Relaxed crystal structures

La4Ni3Ir (Pmm2), relaxed in LDA:
{"group": "Pmm2", "cell": {"a": 3.825, "b": 4.241, "c": 10.531}, "sites": [["La", "1a", 0, 0, 0], ["La", "1b", 0, 0.5, 0.2749], ["La", "1c", 0.5, 0, 0.5039], ["La", "1d", 0.5, 0.5, 0.7732], ["Ni", "1a", 0, 0, 0.7083], ["Ni", "1b", 0, 0.5, 0.5635], ["Ni", "1c", 0.5, 0, 0.2248], ["Ir", "1d", 0.5, 0.5, 0.0557]]}

Ni3Pt4Al (I4/mmm), no spin, relaxed in r2SCAN:
{"group": "I4/mmm", "cell": {"a": 3.854, "c": 14.244}, "sites": [["Ni", "2a", 0, 0, 0], ["Ni", "4e", 0, 0, 0.2478], ["Pt", "8g", 0, 0.5, 0.1245], ["Al", "2b", 0, 0, 0.5]]}

Y4Ni3Zn (Pm), relaxed in r2SCAN:
{"group": "Pm", "cell": {"a": 7.14, "b": 4.309, "c": 5.417, "beta": 89.48}, "sites": [["Y", "1a", 0.18, 0, 0.132], ["Y", "1a", 0.6646, 0, 0.3532], ["Y", "1b", 0.794, 0.5, 0.8699], ["Y", "1b", 0.3192, 0.5, 0.6285], ["Zn", "1a", 0.0182, 0, 0.6206], ["Ni", "1a", 0.5216, 0, 0.8668], ["Ni", "1b", 0.9602, 0.5, 0.3888], ["Ni", "1b", 0.451, 0.5, 0.1198]]}

Ni3Cu4Zn (P4/mmm), relaxed in r2SCAN:
{"group": "P4/mmm", "cell": {"a": 5.007, "c": 3.569}, "sites": [["Zn", "1a", 0, 0, 0], ["Ni", "1c", 0.5, 0.5, 0], ["Ni", "2f", 0, 0.5, 0], ["Cu", "4k", 0.2537, 0.2537, 0.5]]}
